Relaxed structures from a DFT study of an N dangling bond (backed by two Si) near the interface of Si3N4 on Si(001)

They can include metastable forms and reference structures, such as a clean host or a free molecule. Learned potentials proposed many of the starting structures, and made any amorphous part.

A reaction's end (H19N72Si163, net moment 1 μB), relaxed in HSE06:
254
Lattice="11.5491 0 0 0 11.5491 0 0.5542 0.4135 28.1478" pbc="T T T"
N 6.876 3.526 0.049
Si 6.565 8.938 0.032
N 11.425 5.002 0.114
N 6.565 10.626 0.139
H 0.085 5.985 0.234
N 4.045 3.943 0.472
N 4.161 0.225 0.585
Si 9.714 0.449 0.795
Si 9.935 4.545 0.977
Si 9.724 8.471 0.962
Si 2.492 3.459 1.139
Si 5.645 3.799 1.215
Si 2.554 11.523 1.238
Si 2.823 7.725 1.351
Si 5.647 11.405 1.413
Si 5.217 7.834 1.558
Si 9.966 2.362 2.218
Si 2.13 5.66 2.349
Si 9.778 6.387 2.371
Si 5.888 5.807 2.513
Si 9.635 10.203 2.486
Si 5.991 1.914 2.578
Si 2.169 9.643 2.588
Si 2.271 1.81 2.708
Si 5.715 9.676 2.94
Si 8.035 2.164 3.723
Si 0.188 6.057 3.7
Si 0.201 2.152 3.787
Si 7.879 6.054 3.768
Si 0.1 9.888 3.768
Si 3.968 5.775 3.89
Si 7.825 9.854 3.954
Si 4.148 1.936 4.058
Si 3.839 9.745 4.23
Si 0.178 4.114 5.111
Si 7.927 4.083 5.114
Si 0.166 7.931 5.141
Si 0.161 0.231 5.194
Si 7.891 0.277 5.225
Si 7.852 7.89 5.24
Si 4.044 3.933 5.307
Si 3.949 7.703 5.32
Si 4.002 0.132 5.502
Si 9.823 4.065 6.514
Si 9.806 7.869 6.55
Si 9.805 0.19 6.598
Si 2.058 4.04 6.563
Si 6.019 4.039 6.56
Si 5.929 7.848 6.599
Si 2.016 7.86 6.612
Si 2.006 0.216 6.689
Si 6.012 0.196 6.685
Si 9.803 2.159 7.915
Si 9.803 5.958 7.931
Si 9.798 9.781 7.946
Si 2.031 2.166 7.988
Si 5.971 2.156 7.981
Si 2.047 5.943 7.957
Si 5.962 5.939 7.958
Si 2.061 9.784 7.972
Si 5.967 9.767 7.973
Si 4.001 2.169 9.292
Si 7.903 2.163 9.316
Si 11.674 2.167 9.346
Si 11.698 5.949 9.33
Si 4 5.972 9.28
Si 7.882 5.961 9.309
Si 4.012 9.788 9.3
Si 7.879 9.752 9.337
Si 11.705 9.763 9.344
Si 4.008 0.199 10.59
Si 7.881 0.196 10.6
Si 11.705 0.194 10.621
Si 3.988 4.086 10.674
Si 7.87 4.077 10.712
Si 11.7 4.077 10.735
Si 7.863 7.833 10.733
Si 11.714 7.839 10.732
Si 4.004 7.862 10.69
Si 2.092 0.22 11.95
Si 5.939 0.239 11.919
Si 5.904 4.107 12.036
Si 9.787 11.691 11.967
Si 2.095 4.101 12.082
Si 9.784 4.095 12.092
Si 2.102 7.845 12.103
Si 5.908 7.843 12.088
Si 9.789 7.804 12.099
Si 2.124 2.126 13.334
Si 5.866 2.147 13.302
Si 9.794 2.078 13.267
Si 9.79 9.777 13.348
Si 2.05 9.867 13.313
Si 5.97 9.881 13.265
Si 5.871 5.936 13.55
Si 9.795 5.945 13.586
Si 2.119 5.954 13.58
Si 7.832 2.063 14.532
Si 4.028 10.027 14.546
Si 11.718 2.037 14.597
Si 7.853 9.761 14.673
Si 11.699 9.786 14.717
Si 4 2.238 14.774
Si 7.804 5.888 14.909
Si 11.754 5.935 14.982
Si 4 5.948 15.085
Si 7.851 11.746 15.902
Si 4.111 8.231 15.953
Si 11.617 11.737 16.017
Si 3.979 0.3 16.059
Si 7.856 3.797 16.066
Si 11.702 3.802 16.1
Si 7.776 7.902 16.15
Si 11.836 7.985 16.247
Si 3.976 3.874 16.539
H 9.619 9.808 17.14
Si 9.665 0.69 17.298
Si 9.777 3.18 17.291
Si 9.75 8.318 17.327
Si 5.981 11.785 17.34
Si 2.366 8.675 17.398
Si 1.987 11.788 17.394
Si 5.889 8.574 17.454
Si 6.134 3.301 17.608
Si 1.805 3.316 17.73
N 6.033 10.2 18.116
N 2.115 10.246 18.239
N 6.143 1.683 18.296
N 1.622 1.639 18.459
N 2.785 7.416 18.534
N 5.644 7.407 18.716
H 6.405 6.743 18.822
N 9.809 4.024 18.868
N 6.657 4.372 18.924
N 1.344 4.519 18.944
H 11.607 7.189 18.892
H 6.677 10.192 18.912
N 4.042 5.065 19.435
Si 4.197 6.802 19.402
N 11.155 9.885 19.426
Si 9.914 11.134 19.41
Si 1.381 7.322 19.539
Si 9.87 8.691 19.645
H 7.506 0.399 19.713
Si 8.218 4.096 19.681
Si 11.335 4.242 19.762
Si 1.263 10.145 19.788
Si 0.785 1.354 20.041
N 8.8 10.015 20.14
N 10.674 0.859 20.204
Si 6.592 1.496 20.172
Si 5.397 4.208 20.186
Si 2.494 4.879 20.261
H 10.055 1.637 20.407
N 1.67 8.725 20.537
N 5.192 2.593 20.646
N 7.829 2.693 20.624
N 0.507 2.91 20.646
N 1.774 6.324 20.816
N 1.614 11.532 20.796
H 4.029 10.201 20.908
N 9.347 7.747 21.014
N 8.413 5.085 21.098
H 6.13 8.613 21.125
N 4.185 7.144 21.177
N 10.975 5.052 21.279
Si 2.613 7.715 21.527
N 6.014 0.533 21.618
H 6.564 5.685 21.594
Si 8.37 9.195 21.613
N 5.79 5.037 21.66
Si 9.63 6.145 21.703
N 3.114 4.346 21.802
N 6.647 9.206 21.769
N 3.999 10.361 21.914
Si 11.265 3.469 22.043
Si 8.319 3.608 21.989
Si 4.938 1.776 22.138
Si 4.313 5.666 22.196
Si 2.683 11.47 22.226
Si 5.717 10.559 22.338
N 3.206 1.563 22.362
N 9.797 2.773 22.387
H 11.616 8.742 22.49
Si 2.533 3.081 22.831
H 11.028 11.57 22.818
N 11.329 7.957 23.058
N 2.432 8.071 23.114
N 0.845 3.025 23.21
N 8.99 9.534 23.244
N 9.313 6.415 23.439
N 8.019 3.814 23.71
N 5.455 2.033 23.832
Si 9.839 8.081 23.835
N 2.103 10.839 23.802
N 10.899 11.526 23.826
N 8.237 0.94 23.888
Si 9.117 2.413 23.904
N 4.242 5.927 23.906
Si 1.128 7.418 23.935
N 1.385 5.778 24.095
N 6.069 10.796 24.051
Si 9.237 11.076 24.192
H 4.431 7.918 24.275
Si 2.677 9.251 24.308
Si 6.591 0.87 24.446
N 3.093 3.511 24.378
H 0.624 5.262 24.522
Si 8.412 5.321 24.485
Si 2.851 5.184 24.739
N 4.299 8.82 24.721
Si 12.004 2.742 24.834
Si 0.812 11.539 24.772
N 7.059 6.284 24.905
Si 5.507 5.627 25.018
N 10.296 2.519 25.07
Si 4.482 2.781 25.069
N 1.415 8.433 25.322
Si 5.561 9.756 25.32
N 1.303 1.482 25.54
N 10.113 8.395 25.562
N 5.239 4.131 25.799
N 11.963 4.082 25.901
N 8.82 10.827 25.872
N 9.13 4.884 26.026
N 11.909 10.712 26.149
N 6.582 0.993 26.202
N 3.937 1.716 26.321
Si 10.324 3.721 26.251
N 6.993 8.825 26.307
Si 11.674 9.037 26.254
Si 8.833 9.217 26.361
N 2.825 5.329 26.486
Si 6.78 7.058 26.454
N 5.202 6.509 26.569
N 4.766 10.555 26.569
Si 2.32 1.71 26.939
Si 5.048 0.621 27.007
H 4.023 10.035 27.011
Si 8.005 11.927 27.037
Si 4.449 5.054 27.068
Si 1.433 4.564 27.156
H 10.276 3.251 27.639
Si 8.593 5.076 27.685
N 7.791 6.572 27.713
Si 12.005 11.072 27.822
N 9.032 1.319 27.914
N 2.076 3.176 27.941
N 11.609 9.252 28.026
N 2.039 11.885 28.007
H 7.762 2.971 28.134
H 8.391 7.306 28.078
H 2.994 8.321 28.071
N 8.848 8.987 28.071

A reaction's end (H17N72Si163, net moment 1 μB), relaxed in HSE06:
252
Lattice="11.5491 0 0 0 11.5491 0 0.5542 0.4135 28.1478" pbc="T T T"
N 6.871 3.527 0.041
Si 6.558 8.938 0.029
N 11.413 5.002 0.112
N 6.549 10.625 0.122
H 0.092 5.977 0.259
N 4.045 3.939 0.47
N 4.156 0.214 0.572
Si 9.708 0.45 0.801
Si 9.925 4.545 0.981
Si 9.717 8.469 0.964
Si 2.491 3.458 1.145
Si 5.645 3.797 1.217
Si 2.549 11.516 1.236
Si 2.821 7.719 1.349
Si 5.642 11.403 1.409
Si 5.214 7.828 1.555
Si 9.962 2.36 2.22
Si 2.129 5.655 2.349
Si 9.773 6.385 2.372
Si 5.888 5.803 2.515
Si 9.633 10.201 2.484
Si 5.988 1.909 2.577
Si 2.169 9.637 2.584
Si 2.269 1.802 2.706
Si 5.716 9.673 2.933
Si 8.032 2.156 3.727
Si 0.185 6.05 3.702
Si 0.2 2.144 3.788
Si 7.878 6.048 3.774
Si 0.101 9.88 3.769
Si 3.967 5.769 3.891
Si 7.826 9.846 3.954
Si 4.145 1.927 4.06
Si 3.842 9.735 4.228
Si 0.179 4.105 5.112
Si 7.927 4.075 5.119
Si 0.167 7.923 5.142
Si 0.163 0.221 5.195
Si 7.891 0.267 5.228
Si 7.852 7.884 5.242
Si 4.044 3.926 5.307
Si 3.948 7.697 5.321
Si 4.003 0.122 5.501
Si 9.825 4.055 6.52
Si 9.807 0.176 6.602
Si 2.058 4.03 6.566
Si 6.019 4.03 6.564
Si 2.018 7.846 6.616
Si 5.929 7.837 6.6
Si 9.809 7.858 6.553
Si 2.008 0.202 6.693
Si 6.012 0.184 6.689
Si 9.807 2.146 7.919
Si 9.808 5.949 7.937
Si 5.974 2.146 7.983
Si 2.032 2.154 7.99
Si 2.047 5.932 7.964
Si 5.965 5.931 7.961
Si 2.062 9.767 7.978
Si 5.968 9.754 7.977
Si 9.802 9.766 7.954
Si 7.906 2.149 9.319
Si 4.003 2.155 9.296
Si 7.885 5.949 9.314
Si 11.703 5.934 9.342
Si 4.004 5.958 9.286
Si 7.88 9.737 9.343
Si 4.014 9.773 9.307
Si 11.679 2.149 9.354
Si 11.71 9.744 9.356
Si 4.011 0.185 10.595
Si 7.885 0.182 10.604
Si 11.711 0.173 10.633
Si 3.993 4.072 10.679
Si 7.877 4.066 10.714
Si 11.7 4.061 10.744
Si 4.009 7.846 10.701
Si 7.867 7.818 10.744
Si 11.72 7.821 10.755
Si 5.943 0.224 11.923
Si 2.102 0.199 11.963
Si 5.912 4.088 12.038
Si 9.79 11.675 11.973
Si 2.098 4.082 12.085
Si 9.784 4.075 12.103
Si 2.115 7.829 12.127
Si 5.912 7.825 12.103
Si 9.787 7.787 12.117
Si 2.13 2.108 13.339
Si 5.874 2.131 13.307
Si 9.793 2.058 13.277
Si 2.074 9.852 13.342
Si 5.971 9.87 13.274
Si 9.793 9.765 13.362
Si 2.125 5.924 13.596
Si 5.875 5.908 13.56
Si 9.791 5.924 13.605
Si 7.835 2.025 14.543
Si 11.722 2.028 14.594
Si 4.056 10.005 14.591
Si 7.849 9.742 14.685
Si 11.706 9.779 14.724
Si 4.011 2.212 14.771
Si 7.797 5.856 14.934
Si 11.755 5.93 14.992
Si 4.01 5.902 15.1
Si 7.863 11.717 15.93
Si 4.121 8.174 15.959
Si 11.649 11.732 16.02
Si 4.013 0.303 16.089
Si 7.863 3.747 16.087
Si 11.718 3.794 16.099
Si 7.765 7.887 16.153
Si 11.835 7.983 16.256
Si 3.994 3.807 16.569
H 9.606 9.816 17.119
Si 9.694 0.685 17.292
Si 9.798 3.155 17.286
Si 9.737 8.328 17.32
Si 2.373 8.675 17.392
Si 6.021 11.688 17.427
Si 2.013 11.793 17.4
Si 5.889 8.573 17.494
Si 6.168 3.217 17.651
Si 1.813 3.313 17.731
N 5.944 10.149 18.058
N 2.136 10.249 18.242
N 1.644 1.645 18.472
N 6.271 1.562 18.456
N 2.769 7.431 18.547
N 5.64 7.379 18.733
H 6.372 6.68 18.794
N 9.812 3.994 18.872
N 6.653 4.335 18.945
N 1.342 4.524 18.938
H 11.585 7.197 18.886
N 4.02 5.096 19.433
Si 4.178 6.831 19.411
N 11.167 9.888 19.398
Si 9.96 11.151 19.401
Si 1.356 7.337 19.535
Si 9.85 8.723 19.631
Si 8.232 4.067 19.67
Si 11.339 4.243 19.759
Si 1.271 10.152 19.777
Si 0.811 1.369 20.042
N 10.706 0.872 20.208
Si 6.424 1.694 20.219
Si 5.376 4.305 20.191
N 8.827 10.086 20.165
Si 2.474 4.897 20.264
H 10.083 1.642 20.418
N 1.643 8.734 20.544
N 7.835 2.624 20.61
N 5.116 2.711 20.707
N 0.525 2.926 20.656
N 1.738 6.333 20.813
N 1.623 11.536 20.793
H 6.233 8.84 20.875
H 4.019 10.244 20.883
N 9.325 7.762 20.995
N 8.405 5.048 21.084
N 4.149 7.162 21.183
N 10.957 5.056 21.269
N 6.005 0.578 21.512
Si 2.577 7.718 21.528
H 6.517 5.808 21.595
Si 8.381 9.23 21.607
N 5.788 5.11 21.663
Si 9.607 6.149 21.685
N 6.656 9.247 21.707
N 3.097 4.378 21.811
N 4.012 10.406 21.89
Si 11.26 3.48 22.041
Si 8.318 3.587 21.989
Si 4.898 1.798 22.161
Si 4.288 5.703 22.208
Si 2.673 11.477 22.225
Si 5.728 10.582 22.284
N 3.183 1.579 22.362
N 9.797 2.762 22.372
H 11.603 8.738 22.487
Si 2.515 3.108 22.832
H 11.025 11.573 22.81
N 11.316 7.954 23.058
N 2.415 8.078 23.114
N 0.833 3.044 23.215
N 8.978 9.532 23.246
N 9.291 6.413 23.419
N 8.015 3.801 23.7
N 5.449 2.024 23.822
Si 9.826 8.076 23.832
N 2.102 10.843 23.797
N 10.896 11.526 23.818
N 8.235 0.939 23.869
Si 9.122 2.406 23.898
N 4.226 5.94 23.916
Si 1.116 7.426 23.942
N 6.074 10.812 23.999
N 1.373 5.786 24.108
H 4.434 7.928 24.237
Si 9.237 11.073 24.188
Si 2.672 9.254 24.308
Si 6.598 0.872 24.445
N 3.088 3.519 24.376
H 0.614 5.271 24.541
Si 8.4 5.317 24.477
N 4.304 8.827 24.689
Si 12.001 2.746 24.839
Si 2.84 5.193 24.751
Si 0.807 11.541 24.771
N 7.048 6.282 24.894
Si 5.497 5.632 25.019
N 10.294 2.518 25.064
Si 4.471 2.784 25.071
N 1.412 8.442 25.324
Si 5.567 9.765 25.282
N 1.303 1.484 25.534
N 10.106 8.394 25.556
N 5.236 4.132 25.792
N 11.957 4.081 25.908
N 8.813 10.828 25.863
N 9.121 4.88 26.013
N 11.897 10.717 26.145
N 6.581 0.995 26.189
Si 10.316 3.72 26.25
N 3.933 1.717 26.316
N 6.989 8.828 26.284
Si 11.667 9.042 26.255
Si 6.775 7.062 26.445
Si 8.826 9.217 26.356
N 2.821 5.329 26.493
N 4.763 10.565 26.524
N 5.198 6.508 26.567
Si 2.316 1.709 26.941
Si 5.045 0.619 27
H 4.039 10.027 26.977
Si 8.002 11.926 27.036
Si 4.447 5.053 27.072
Si 1.427 4.563 27.166
H 10.258 3.24 27.632
Si 8.588 5.077 27.68
N 7.792 6.576 27.696
Si 11.997 11.075 27.822
N 9.028 1.316 27.91
N 2.074 3.173 27.942
N 11.599 9.255 28.022
N 2.035 11.881 28
H 7.762 2.973 28.133
H 8.388 7.308 28.07
H 2.993 8.318 28.068
N 8.841 8.99 28.064
